Relaxed point defects in Ag2HgGeSe4 (I-42m)

Each is one defect in a periodic cell, named by the atoms that it adds and removes. Nearby atoms may have rearranged, and its site needn't be the most stable one. Unless it was free, the lattice is the bulk crystal's, which may come from another functional.

One Se vacancy (Ag12Ge6Hg6Se23, charge +2), relaxed in r2SCAN:
47
Lattice="2.9614 -8.8843 -6.0652 2.9614 8.8843 -6.0652 8.8843 -2.9614 6.0652" pbc="T T T"
Ag 5.911 -2.845 -8.974
Se 7.214 -4.625 -7.624
Se 4.451 -1.348 -7.463
Se 10.274 -1.254 -7.538
Se 4.702 4.351 -7.504
Hg 8.922 -3.199 -6.23
Ge 5.911 -5.928 -6.085
Ge 11.772 -0.028 -6.136
Ge 5.937 5.85 -6.112
Ge 5.477 -0.463 -5.582
Se 4.753 -4.401 -4.654
Se 13.134 -1.378 -4.713
Se 7.433 -1.284 -4.713
Se 4.546 7.172 -4.683
Se 7.414 -7.085 -4.646
Se 10.589 -4.526 -4.627
Se 10.494 1.292 -4.576
Se 7.245 4.55 -4.564
Se 4.564 1.369 -4.545
Ag 6.34 -9.132 -3.654
Ag 2.698 -5.47 -3.652
Ag 9.027 -5.785 -2.966
Ag 11.84 -2.871 -3.017
Ag 6.068 -2.748 -3.004
Ag 2.881 0.066 -2.976
Ag 5.987 2.911 -2.958
Ag 8.875 0.037 -2.924
Ag 11.959 2.8 -2.931
Ag 8.751 5.97 -2.878
Se 10.184 -7.631 -1.539
Se 7.592 -4.226 -1.467
Se 4.267 -1.628 -1.472
Se 10.208 4.237 -1.532
Se 10.222 -1.614 -1.411
Se 7.518 1.577 -1.366
Se 1.533 1.66 -1.423
Hg 11.821 5.835 -0.114
Hg 11.648 -6.086 0.038
Hg 11.732 0.048 -0.025
Ge 8.906 2.943 0.006
Ge 8.911 -2.946 0.069
Hg 5.892 -0.09 0.056
Hg 6.302 -5.567 0.396
Se 10.214 -4.334 1.512
Se 7.504 -1.688 1.523
Se 10.297 1.708 1.498
Ag 8.931 0.004 2.884

One Se vacancy (Ag12Ge6Hg6Se23, charge -2), relaxed in r2SCAN:
47
Lattice="2.9614 -8.8843 -6.0652 2.9614 8.8843 -6.0652 8.8843 -2.9614 6.0652" pbc="T T T"
Hg 5.902 -0.018 -12.052
Ag 5.932 -2.845 -8.901
Hg 7.977 2.083 -7.719
Se 7.323 -4.613 -7.56
Se 10.409 -1.352 -7.417
Se 4.515 -1.307 -7.394
Se 4.604 4.494 -7.39
Ge 5.953 -5.897 -6.075
Ge 6.115 0.165 -6.133
Ge 11.798 0.028 -5.993
Ge 5.964 5.885 -5.951
Hg 8.703 -2.952 -5.901
Hg 2.96 2.757 -5.906
Se 10.464 1.476 -4.771
Se 7.42 4.528 -4.756
Se 7.471 -7.114 -4.675
Se 4.722 -4.372 -4.728
Se 10.57 -4.501 -4.595
Se 13.208 -1.303 -4.542
Se 4.629 1.312 -4.468
Se 4.604 7.3 -4.525
Se 7.177 -1.364 -4.445
Ag 2.944 -5.545 -3.268
Ag 6.271 -8.889 -3.242
Ag 8.969 0.09 -3.187
Ag 6.101 3.032 -3.108
Ag 2.916 0.006 -3.02
Ag 8.756 5.919 -2.984
Ag 8.951 -5.671 -2.884
Ag 11.858 -2.87 -2.888
Ag 11.833 2.775 -2.945
Ag 6.054 -3.06 -2.756
Se 10.187 -7.649 -1.508
Se 4.249 -1.626 -1.42
Se 10.132 -1.573 -1.393
Se 1.594 1.626 -1.394
Se 7.603 1.612 -1.44
Se 10.24 4.316 -1.449
Se 7.451 -4.489 -1.145
Hg 11.68 -5.905 -0.131
Ge 8.839 -3.026 0.036
Hg 5.973 -0.088 -0.037
Ge 8.906 2.974 0.032
Se 10.189 -4.336 1.53
Se 7.551 -1.636 1.528
Se 10.339 1.713 1.472
Ag 8.997 0.032 2.945

One Se vacancy (Ag12Ge6Hg6Se23, charge +1, atomic moments summing to 0.7 μB), relaxed in r2SCAN:
47
Lattice="2.9614 -8.8843 -6.0652 2.9614 8.8843 -6.0652 8.8843 -2.9614 6.0652" pbc="T T T"
Ag 5.899 -2.898 -8.963
Se 7.264 -4.634 -7.599
Se 4.534 -1.301 -7.497
Se 10.295 -1.25 -7.506
Se 4.689 4.342 -7.454
Ge 5.923 -5.912 -6.094
Hg 8.791 -3.064 -6.071
Ge 5.941 0.062 -6.068
Ge 5.937 5.843 -6.083
Hg 2.947 2.861 -5.911
Se 10.592 -4.503 -4.676
Se 4.718 -4.419 -4.668
Se 13.099 -1.375 -4.683
Se 4.524 7.156 -4.667
Se 7.38 -7.116 -4.635
Se 7.22 -1.409 -4.631
Se 4.454 1.16 -4.505
Se 10.511 1.299 -4.545
Se 7.226 4.545 -4.508
Ag 6.325 -9.168 -3.609
Ag 2.668 -5.467 -3.615
Ag 8.785 -0.067 -3.075
Ag 5.853 2.795 -3.091
Ag 9.058 -5.806 -3.032
Ag 11.828 -2.905 -2.954
Ag 5.971 -2.92 -2.892
Ag 2.766 -0.065 -2.864
Ag 11.997 2.805 -2.911
Ag 8.769 5.986 -2.867
Se 10.219 -7.582 -1.505
Se 7.542 1.599 -1.469
Se 10.233 4.25 -1.533
Se 7.634 -4.281 -1.446
Se 4.286 -1.627 -1.41
Se 10.199 -1.559 -1.412
Se 1.512 1.686 -1.419
Ge 8.827 -8.877 -0.065
Hg 11.794 -5.935 -0.081
Hg 11.806 5.869 -0.071
Hg 5.963 -0.002 0.017
Ge 8.898 2.939 -0.028
Ge 8.926 -2.924 0.05
Hg 6.303 -5.542 0.451
Se 10.209 -4.35 1.475
Se 7.495 -1.681 1.503
Se 10.291 1.69 1.454
Ag 8.899 0.03 2.872

One Se vacancy (Ag12Ge6Hg6Se23, charge -1, atomic moments summing to 0.7 μB), relaxed in r2SCAN:
47
Lattice="2.9614 -8.8843 -6.0652 2.9614 8.8843 -6.0652 8.8843 -2.9614 6.0652" pbc="T T T"
Hg 5.912 -0.022 -12.083
Ag 5.95 -2.852 -8.943
Se 7.326 -4.594 -7.553
Hg 7.528 1.611 -7.649
Se 10.456 -1.314 -7.461
Se 4.54 -1.303 -7.416
Se 4.592 4.554 -7.435
Ge 5.972 -5.873 -6.052
Hg 8.806 -2.946 -6.005
Ge 11.818 0.057 -5.987
Hg 2.978 2.853 -5.999
Ge 5.98 5.887 -5.955
Ge 5.954 0.017 -5.946
Se 10.437 1.482 -4.789
Se 7.405 4.493 -4.774
Se 7.469 -7.086 -4.634
Se 10.575 -4.512 -4.612
Se 4.742 -4.389 -4.639
Se 13.227 -1.298 -4.566
Se 4.612 7.304 -4.55
Se 7.239 -1.391 -4.454
Se 4.557 1.306 -4.458
Ag 6.265 -8.881 -3.27
Ag 2.94 -5.571 -3.235
Ag 8.998 0.101 -3.147
Ag 11.845 2.85 -3.051
Ag 6.063 3.018 -3.123
Ag 11.871 -2.889 -2.957
Ag 8.748 5.894 -3.026
Ag 8.987 -5.67 -2.864
Ag 2.869 0.037 -2.866
Ag 6.073 -3.05 -2.725
Se 10.234 -7.604 -1.475
Se 10.253 4.33 -1.483
Se 4.283 -1.611 -1.398
Se 10.183 -1.577 -1.41
Se 7.597 1.627 -1.447
Se 1.563 1.717 -1.376
Se 7.494 -4.468 -1.144
Hg 11.735 -5.937 -0.028
Ge 8.877 -3.001 0.026
Hg 6.001 -0.047 -0.003
Ge 8.928 2.99 0.003
Se 10.263 -4.278 1.525
Se 7.567 -1.644 1.526
Se 10.344 1.727 1.457
Ag 8.949 0.077 2.903

One Ag vacancy (Ag11Ge6Hg6Se24, charge -1), relaxed in r2SCAN:
47
Lattice="2.9614 -8.8843 -6.0652 2.9614 8.8843 -6.0652 8.8843 -2.9614 6.0652" pbc="T T T"
Ag 5.938 -2.884 -9.088
Ag 8.818 0.155 -8.988
Se 7.011 1.437 -7.604
Se 4.765 4.455 -7.591
Se 7.246 -4.606 -7.533
Se 4.52 -1.363 -7.474
Se 10.461 -1.325 -7.517
Hg 8.77 2.836 -6.168
Hg 3.032 2.974 -6.183
Hg 8.86 -3.006 -6.084
Ge 5.927 -0.02 -6.066
Ge 5.875 5.901 -6.062
Ge 5.898 -5.928 -6.046
Hg 3.011 -3.104 -6
Hg 14.702 -2.899 -5.989
Ge 11.844 -0.023 -6.044
Se 7.29 -7.26 -4.62
Se 10.552 -4.562 -4.598
Se 7.289 -1.335 -4.592
Se 4.576 1.309 -4.604
Se 10.505 1.387 -4.637
Se 7.303 4.629 -4.621
Se 4.608 7.33 -4.615
Se 4.464 -4.811 -4.525
Se 13.314 -1.114 -4.533
Ag 5.847 -3.05 -3.207
Ag 11.979 -2.862 -3.151
Ag 5.955 2.981 -3.105
Ag 8.86 -5.842 -3.013
Ag 2.959 -0.022 -3.017
Ag 8.938 0.043 -2.991
Ag 11.957 2.885 -2.929
Se 10.179 -7.546 -1.473
Se 4.303 -1.681 -1.471
Se 10.246 -1.674 -1.464
Se 1.616 1.596 -1.451
Se 10.245 4.291 -1.451
Se 7.461 -4.284 -1.443
Se 7.513 1.623 -1.435
Ge 8.885 -3.006 0
Hg 5.88 -0.07 -0.019
Ge 8.894 2.947 0.006
Se 10.229 -4.35 1.447
Se 10.283 1.622 1.424
Se 7.594 -1.605 1.452
Ag 8.927 0.043 3.044
Ag 5.961 -2.913 3.061

One Hg vacancy (Ag12Ge6Hg5Se24, charge -2), relaxed in r2SCAN:
47
Lattice="2.9614 -8.8843 -6.0652 2.9614 8.8843 -6.0652 8.8843 -2.9614 6.0652" pbc="T T T"
Ag 6.016 -2.859 -9.184
Ag 8.811 -0.078 -9.226
Se 7.257 -4.562 -7.552
Se 7.229 1.327 -7.566
Se 4.559 -1.362 -7.534
Se 10.473 -1.279 -7.54
Se 4.613 4.539 -7.53
Ge 5.901 -5.956 -6.13
Hg 8.948 -3.015 -6.136
Ge 5.911 -0.019 -6.082
Ge 11.854 -0.022 -6.003
Hg 8.827 2.886 -6.045
Ge 5.896 5.911 -6.005
Se 13.277 -1.418 -4.819
Se 4.499 7.335 -4.825
Se 7.32 -1.312 -4.651
Se 7.269 -7.23 -4.609
Se 4.632 -4.569 -4.618
Se 10.541 -4.59 -4.608
Se 4.564 1.32 -4.625
Se 10.534 1.399 -4.582
Se 7.335 4.607 -4.587
Ag 2.884 -5.961 -3.162
Ag 5.982 -2.926 -3.066
Ag 11.957 -2.854 -3.125
Ag 5.938 2.968 -3.078
Ag 8.891 -5.875 -3.027
Ag 8.923 0.038 -2.996
Ag 2.906 0.138 -2.914
Ag 11.825 3.063 -2.927
Ag 8.976 5.877 -2.884
Se 10.19 -7.561 -1.469
Se 4.272 -1.679 -1.479
Se 10.229 -1.672 -1.454
Se 7.516 -4.31 -1.42
Se 7.472 1.571 -1.425
Se 10.301 4.351 -1.261
Se 1.508 1.526 -1.246
Ge 8.896 2.95 -0.054
Hg 11.816 -5.994 -0.015
Ge 8.875 -2.982 0.037
Hg 5.834 -0.072 0.003
Hg 11.808 0.034 -0.025
Se 10.265 -4.287 1.479
Se 7.549 -1.622 1.485
Se 10.203 1.617 1.474
Ag 9.001 -0.065 3.107

One Hg vacancy (Ag12Ge6Hg5Se24, charge -1, atomic moments summing to 0.7 μB), relaxed in r2SCAN:
47
Lattice="2.9614 -8.8843 -6.0652 2.9614 8.8843 -6.0652 8.8843 -2.9614 6.0652" pbc="T T T"
Ag 6.005 -2.858 -9.181
Ag 8.81 -0.087 -9.205
Ag 5.835 2.926 -9.207
Se 7.25 -4.567 -7.566
Se 10.484 -1.301 -7.552
Se 7.239 1.339 -7.574
Se 4.559 -1.356 -7.541
Se 4.593 4.548 -7.539
Ge 5.902 -5.95 -6.122
Hg 8.927 -3.02 -6.129
Ge 5.914 -0.021 -6.087
Ge 11.871 -0.021 -6.028
Hg 8.829 2.888 -6.042
Ge 5.901 5.919 -6.017
Se 13.277 -1.412 -4.811
Se 4.506 7.33 -4.817
Se 7.321 -1.311 -4.654
Se 7.261 -7.233 -4.603
Se 4.623 -4.572 -4.614
Se 10.543 -4.58 -4.613
Se 4.571 1.322 -4.628
Se 10.546 1.394 -4.599
Se 7.333 4.608 -4.597
Ag 5.976 -2.923 -3.061
Ag 11.95 -2.852 -3.116
Ag 5.943 2.964 -3.074
Ag 8.887 -5.872 -3.028
Ag 8.925 0.042 -3.006
Ag 2.879 0.15 -2.918
Ag 11.808 3.063 -2.921
Ag 8.983 5.857 -2.884
Se 10.223 -7.557 -1.496
Se 10.224 -1.669 -1.466
Se 4.273 -1.647 -1.487
Se 7.508 -4.313 -1.429
Se 7.482 1.573 -1.433
Se 1.493 1.499 -1.208
Se 10.316 4.364 -1.248
Hg 11.828 -5.984 -0.012
Ge 8.872 -2.982 0.027
Hg 5.846 -0.058 0.017
Hg 11.798 0.014 -0.015
Ge 8.888 2.947 -0.046
Se 10.255 -4.291 1.478
Se 7.555 -1.624 1.488
Se 10.203 1.619 1.473
Ag 9.03 -0.097 3.124

One Ge vacancy (Ag12Ge5Hg6Se24, charge -4), loosely relaxed in r2SCAN:
47
Lattice="2.9614 -8.8843 -6.0652 2.9614 8.8843 -6.0652 8.8843 -2.9614 6.0652" pbc="T T T"
Hg 5.862 -0.036 -12
Ag 5.875 -2.849 -8.968
Se 7.274 -4.605 -7.5
Se 10.456 -1.361 -7.478
Se 4.55 4.559 -7.469
Se 4.713 -1.192 -7.413
Se 7.079 1.141 -7.45
Ge 5.912 -5.911 -6.06
Ge 5.916 5.91 -6.059
Ge 11.816 -0.037 -6.042
Hg 8.67 -2.89 -5.749
Hg 3.058 2.766 -5.744
Se 7.315 -7.267 -4.654
Se 4.566 -4.568 -4.654
Se 7.139 -1.224 -4.67
Se 4.725 1.202 -4.697
Se 7.303 4.583 -4.664
Se 10.539 -4.551 -4.633
Se 10.503 1.344 -4.632
Se 4.626 7.282 -4.561
Se 13.189 -1.295 -4.536
Ag 5.806 2.94 -3.184
Ag 6.025 -2.906 -3.116
Ag 8.848 -0.138 -3.128
Ag 3.024 0.2 -3.1
Ag 8.89 -5.852 -3.024
Ag 5.898 -8.704 -2.949
Ag 3.139 -5.931 -2.901
Ag 11.926 -3.032 -2.915
Se 4.253 -1.632 -1.522
Se 7.549 1.643 -1.547
Se 10.223 4.291 -1.455
Se 10.193 -7.567 -1.449
Se 7.495 -4.306 -1.397
Se 10.213 -1.599 -1.405
Se 1.568 1.585 -1.397
Hg 5.784 -6.147 -0.376
Hg 11.986 -5.83 -0.39
Hg 5.912 -0.024 -0.152
Ge 8.901 -2.974 0.021
Ge 8.859 2.932 -0.015
Se 10.261 -4.282 1.44
Se 7.539 -1.584 1.437
Se 10.274 1.672 1.434
Ag 8.948 -5.932 2.997
Ag 5.888 -2.922 3.038
Ag 8.935 0.043 3.015

One Ge vacancy (Ag12Ge5Hg6Se24, charge -3, atomic moments summing to 0.7 μB), loosely relaxed in r2SCAN:
47
Lattice="2.9614 -8.8843 -6.0652 2.9614 8.8843 -6.0652 8.8843 -2.9614 6.0652" pbc="T T T"
Hg 5.88 -0.029 -12.021
Ag 5.844 -2.825 -8.976
Se 7.259 -4.578 -7.53
Se 10.41 -1.322 -7.486
Se 4.621 4.514 -7.493
Se 4.682 -1.232 -7.355
Se 7.065 1.122 -7.281
Ge 5.915 -5.919 -6.073
Ge 11.809 -0.048 -6.023
Ge 5.92 5.911 -6.047
Hg 8.681 -2.87 -5.807
Hg 3.093 2.78 -5.832
Se 7.305 -7.269 -4.657
Se 4.547 -4.578 -4.689
Se 7.337 4.61 -4.661
Se 10.541 -4.539 -4.645
Se 7.159 -1.234 -4.606
Se 4.707 1.246 -4.601
Se 10.518 1.368 -4.635
Se 4.621 7.287 -4.552
Se 13.199 -1.313 -4.53
Ag 5.864 3.005 -3.153
Ag 5.946 -2.929 -3.126
Ag 8.88 -0.081 -3.115
Ag 2.955 0.115 -3.127
Ag 8.898 -5.855 -3.045
Ag 8.837 5.995 -2.981
Ag 5.811 -8.622 -2.934
Ag 3.261 -6.04 -2.912
Ag 11.945 -3.053 -2.9
Se 10.165 -7.611 -1.484
Se 4.246 -1.628 -1.513
Se 7.549 1.647 -1.521
Se 10.239 4.305 -1.47
Se 7.503 -4.287 -1.444
Se 10.226 -1.607 -1.434
Se 1.58 1.588 -1.427
Hg 5.807 -6.095 -0.383
Hg 11.893 -5.864 -0.425
Hg 5.915 -0.039 -0.129
Ge 8.894 -2.971 0.011
Ge 8.876 2.949 -0.023
Se 10.235 -4.323 1.41
Se 7.541 -1.593 1.436
Se 10.291 1.668 1.414
Ag 8.969 -5.967 3.046
Ag 8.948 0.041 2.989

One interstitial Se atom (Ag12Ge6Hg6Se25, charge -2), relaxed in r2SCAN:
49
Lattice="2.9614 -8.8843 -6.0652 2.9614 8.8843 -6.0652 8.8843 -2.9614 6.0652" pbc="T T T"
Ag 6.253 -2.687 -9.088
Se 7.169 -4.721 -7.71
Se 10.489 -1.183 -7.509
Se 7.204 1.29 -7.453
Se 4.665 4.535 -7.469
Se 4.571 -1.532 -7.439
Hg 8.7 -2.915 -6.504
Ge 5.708 -5.864 -6.146
Ge 5.85 -0.089 -6.039
Hg 8.787 2.806 -5.857
Ge 11.766 0.015 -5.779
Se 10.558 -4.102 -4.939
Se 7.142 -7.057 -4.779
Se 7.233 -1.46 -4.686
Se 4.686 7.519 -4.746
Se 4.653 -4.423 -4.578
Se 4.517 1.281 -4.617
Se 7.377 4.782 -4.564
Se 13.23 -1.327 -4.43
Se 10.336 1.232 -4.297
Se 10.379 -7.452 -4.106
Ag 8.786 -5.375 -3.484
Ag 6.013 2.979 -3.308
Ag 6.039 -8.64 -3.064
Ag 3.112 -5.828 -3.037
Ag 12.017 -3.14 -2.991
Ag 8.752 -0.337 -2.873
Ag 2.873 0.129 -2.86
Ag 11.829 2.922 -2.884
Ag 6.07 -2.943 -2.821
Se 7.522 1.613 -1.66
Se 10.206 -1.956 -1.474
Se 1.307 1.692 -1.452
Se 10.029 4.178 -1.488
Se 7.52 -4.591 -1.397
Se 4.36 -1.525 -1.416
Se 9.987 -7.576 -1.22
Hg 11.459 5.848 -0.153
Hg 11.694 -0.212 -0.108
Ge 2.981 -2.905 0.006
Hg 6.019 0.053 0.013
Hg 11.696 -6.135 0.072
Ge 8.904 -3.292 0.071
Ge 8.59 2.719 0.245
Se 10.749 1.906 1.148
Se 7.755 -1.781 1.385
Se 10.327 -4.427 1.598
Ag 9.58 -0.033 2.472
Ag 6.117 -2.734 3.183

One interstitial Se atom (Ag12Ge6Hg6Se25, charge -1, atomic moments summing to 0.7 μB), relaxed in r2SCAN:
49
Lattice="2.9614 -8.8843 -6.0652 2.9614 8.8843 -6.0652 8.8843 -2.9614 6.0652" pbc="T T T"
Ag 6.169 -2.821 -9.045
Se 7.266 -4.717 -7.633
Se 4.565 -1.476 -7.474
Se 10.485 -1.227 -7.481
Se 7.201 1.309 -7.464
Se 4.659 4.601 -7.542
Hg 8.75 -2.911 -6.328
Ge 5.785 -5.86 -6.121
Ge 5.861 -0.081 -6.047
Hg 8.804 2.837 -5.926
Ge 11.783 0.026 -5.84
Se 10.534 -4.193 -4.783
Se 7.136 -7.144 -4.715
Se 7.196 -1.453 -4.651
Se 4.645 7.434 -4.666
Se 4.622 -4.451 -4.608
Se 4.542 1.299 -4.627
Se 7.377 4.764 -4.603
Se 13.221 -1.317 -4.476
Se 10.368 1.276 -4.378
Ag 8.845 -5.599 -3.301
Ag 6.034 2.984 -3.313
Ag 3.089 -5.852 -3.054
Ag 5.982 -8.721 -3.02
Ag 11.971 -3.014 -2.952
Ag 8.784 -0.259 -2.974
Ag 2.871 0.124 -2.958
Ag 11.802 2.969 -2.954
Ag 5.976 -2.963 -2.842
Se 7.566 1.643 -1.682
Se 4.296 -1.527 -1.452
Se 7.521 -4.49 -1.408
Se 10.203 -1.799 -1.438
Se 1.411 1.661 -1.435
Se 10.092 4.198 -1.404
Se 10.055 -7.589 -1.291
Hg 11.882 -0.117 -0.174
Hg 5.97 0.076 -0.134
Hg 11.595 5.855 -0.058
Hg 11.724 -6.077 0.013
Ge 8.918 -3.187 0.048
Ge 2.966 -2.9 0.013
Ge 8.683 2.779 0.176
Se 10.659 1.756 1.284
Se 7.62 -1.796 1.388
Se 10.299 -4.397 1.544
Se 7.423 1.43 1.835
Ag 9.349 -0.113 2.57
Ag 6.047 -2.825 3.212

One interstitial Ag atom (Ag13Ge6Hg6Se24, charge +1), loosely relaxed in r2SCAN:
49
Lattice="2.9614 -8.8843 -6.0652 2.9614 8.8843 -6.0652 8.8843 -2.9614 6.0652" pbc="T T T"
Ag 5.99 -2.847 -9.153
Se 7.256 -4.485 -7.499
Se 4.599 -1.342 -7.521
Se 10.46 -1.241 -7.497
Se 7.203 1.366 -7.51
Se 4.493 4.538 -7.474
Hg 3.016 -8.786 -6.058
Ge 5.887 -5.803 -6.067
Hg 3.009 -3.024 -6.138
Hg 8.92 -2.939 -6.051
Ge 5.935 -0.033 -6.042
Hg 3.004 2.822 -6.047
Hg 8.878 2.836 -6.041
Ge 5.861 5.826 -6.024
Se 4.608 -4.508 -4.557
Se 10.577 -4.506 -4.606
Se 13.231 -1.312 -4.576
Se 7.41 -1.217 -4.59
Se 4.532 1.206 -4.553
Se 10.552 1.326 -4.57
Se 7.29 4.562 -4.606
Se 4.682 7.354 -4.627
Se 7.307 -7.022 -4.541
Ag 6.252 -3.018 -3.174
Ag 5.656 3.097 -3.231
Ag 5.966 -8.717 -3.036
Ag 2.954 -5.837 -3.013
Ag 11.882 -2.905 -2.997
Ag 9.155 -5.855 -2.881
Ag 2.966 -0.017 -2.773
Ag 8.899 0.154 -2.828
Ag 8.699 5.855 -2.822
Se 4.307 -1.923 -1.571
Se 10.349 -7.665 -1.472
Se 1.605 1.749 -1.476
Se 7.525 1.964 -1.534
Se 10.363 4.401 -1.459
Se 7.573 -4.417 -1.403
Se 10.181 -1.676 -1.402
Ag 7.754 -0.054 -0.073
Hg 4.943 0.006 -0.06
Ge 8.93 -8.882 0.026
Ge 8.986 3.104 -0.022
Ge 8.974 -3.165 0.074
Se 10.309 1.69 1.4
Se 10.425 -4.383 1.483
Se 7.568 -1.95 1.553
Ag 8.868 -0.022 2.722
Ag 8.938 -5.893 2.984

One interstitial Hg atom (Ag12Ge6Hg7Se24, charge +2), loosely relaxed in r2SCAN:
49
Lattice="2.9614 -8.8843 -6.0652 2.9614 8.8843 -6.0652 8.8843 -2.9614 6.0652" pbc="T T T"
Ag 6.012 -2.869 -8.974
Ag 8.84 -0.205 -8.894
Se 7.309 -4.596 -7.481
Se 10.592 -1.4 -7.462
Se 4.563 -1.291 -7.498
Se 7.262 1.322 -7.518
Se 4.466 4.443 -7.463
Ge 5.798 -5.776 -6.052
Hg 2.971 -8.811 -6.022
Hg 8.881 -2.92 -6.036
Ge 5.928 -0.004 -6.031
Hg 8.84 2.87 -6.041
Ge 5.743 5.809 -6.025
Se 10.61 -4.521 -4.618
Se 4.55 -4.433 -4.574
Se 7.2 -1.409 -4.576
Se 13.272 -1.242 -4.588
Se 10.537 1.373 -4.569
Se 4.775 1.484 -4.568
Se 7.343 4.69 -4.633
Se 4.57 7.293 -4.594
Se 6.967 -7.181 -4.459
Ag 8.846 -5.802 -3.178
Ag 9.015 -0.213 -3.207
Ag 2.938 0.357 -3.201
Ag 11.93 -2.857 -3.059
Ag 3.032 -5.837 -2.981
Ag 6.155 3.055 -2.933
Ag 5.9 -2.919 -2.827
Se 3.937 -1.646 -1.554
Se 10.088 -7.423 -1.462
Se 7.894 1.663 -1.496
Se 10.405 4.349 -1.464
Se 7.559 -4.324 -1.376
Se 10.261 -1.655 -1.424
Se 1.584 1.697 -1.439
Hg 11.85 -5.955 -0.099
Ge 8.903 -8.86 0.039
Ge 9.04 -3.076 0.032
Hg 5.905 -1.531 -0.034
Hg 11.778 -0.105 0.111
Hg 5.973 1.533 0.09
Ge 9.116 3.082 0.058
Se 10.397 -4.323 1.503
Se 7.824 -1.62 1.534
Se 10.339 1.686 1.535
Ag 9.024 -5.935 3.001
Ag 6.072 -2.913 3.072
Ag 8.927 0.278 3.201

One interstitial Ge atom (Ag12Ge7Hg6Se24, charge +4), loosely relaxed in r2SCAN:
49
Lattice="2.9614 -8.8843 -6.0652 2.9614 8.8843 -6.0652 8.8843 -2.9614 6.0652" pbc="T T T"
Ag 5.944 3.061 -8.901
Ag 6.251 -2.853 -8.786
Se 10.376 -1.125 -7.614
Se 4.442 4.718 -7.601
Se 7.438 -4.719 -7.497
Se 4.511 -1.416 -7.523
Se 7.214 1.27 -7.548
Hg 8.962 -2.883 -6.222
Hg 3.845 2.736 -6.183
Ge 5.972 -0.162 -6.106
Hg 8.804 2.773 -6.059
Ge 5.907 -5.844 -6.045
Ge 5.861 5.846 -6.005
Se 7.334 -1.427 -4.654
Se 4.431 7.219 -4.697
Se 4.517 -4.579 -4.611
Se 10.523 -4.399 -4.609
Se 13.297 -1.125 -4.644
Se 10.522 1.365 -4.61
Se 7.326 4.574 -4.611
Se 7.261 -7.043 -4.45
Se 4.595 1 -4.509
Ag 5.746 2.986 -3.367
Ag 5.743 -8.835 -3.301
Ag 12.291 -3.029 -3.319
Ag 6.114 -3.148 -3.213
Ag 8.867 0.028 -3.184
Ag 9.006 -5.682 -2.964
Ag 8.614 5.906 -2.791
Ag 2.997 -0.17 -2.732
Se 10.15 -7.486 -1.502
Se 4.402 -1.928 -1.471
Se 10.246 4.383 -1.519
Se 7.469 -4.365 -1.363
Se 1.701 1.607 -1.429
Se 10.169 -1.498 -1.271
Se 7.543 1.538 -1.253
Hg 11.748 -11.701 -0.049
Ge 8.852 -8.853 -0.038
Hg 11.781 -6.03 -0.021
Ge 8.869 0.026 0.047
Ge 8.874 3.197 -0.004
Ge 8.889 -3.158 0.058
Hg 4.87 -0.007 0.061
Se 10.177 1.582 1.293
Se 7.607 -1.521 1.369
Se 10.361 -4.284 1.49
Ag 8.802 -5.779 2.85
Ag 8.905 0.016 3.27

One interstitial Ge atom (Ag12Ge7Hg6Se24, charge +2), relaxed in r2SCAN:
49
Lattice="2.9614 -8.8843 -6.0652 2.9614 8.8843 -6.0652 8.8843 -2.9614 6.0652" pbc="T T T"
Ag 6.077 -2.727 -9.148
Ag 5.8 2.89 -8.955
Se 7.26 -4.506 -7.585
Se 10.576 -1.398 -7.493
Se 4.598 -1.343 -7.501
Se 7.279 1.284 -7.537
Se 4.452 4.549 -7.496
Hg 8.786 -2.873 -6.164
Hg 3.08 -8.786 -6.078
Ge 5.888 -5.8 -6.144
Ge 5.811 5.861 -6.065
Hg 3.14 -2.963 -5.976
Ge 11.848 -0.059 -5.967
Ge 5.951 -0.03 -6.038
Hg 2.997 2.778 -6.043
Hg 8.855 2.837 -6.026
Se 7.306 -7.281 -4.854
Se 10.548 -4.691 -4.739
Se 13.191 -1.424 -4.562
Se 7.323 -1.312 -4.559
Se 4.707 1.363 -4.553
Se 7.279 4.623 -4.641
Se 4.737 7.442 -4.624
Se 4.525 -4.712 -4.537
Se 10.419 1.212 -4.535
Ag 5.809 -2.906 -3.209
Ag 11.801 -3.08 -3.074
Ag 2.842 0.287 -3.081
Ag 6.181 -8.754 -2.956
Ag 6.034 3.015 -2.977
Ag 8.787 -0.012 -2.783
Ag 8.168 -6.345 -2.538
Se 4.055 -1.647 -1.605
Se 10.433 4.478 -1.621
Se 10.263 -1.709 -1.467
Se 1.493 1.859 -1.546
Se 7.363 -4.185 -1.37
Se 10.162 -7.462 -1.28
Se 7.596 1.751 -1.268
Ge 9.197 3.147 -0.153
Ge 9.021 -3.12 -0.015
Hg 5.943 -1.235 -0.043
Ge 6.918 1.703 1.306
Se 10.47 1.781 1.35
Se 10.345 -4.361 1.487
Se 7.867 -1.628 1.516
Ag 8.887 -6.001 2.882
Ag 5.969 -2.866 2.895
Ag 8.877 0.5 2.943
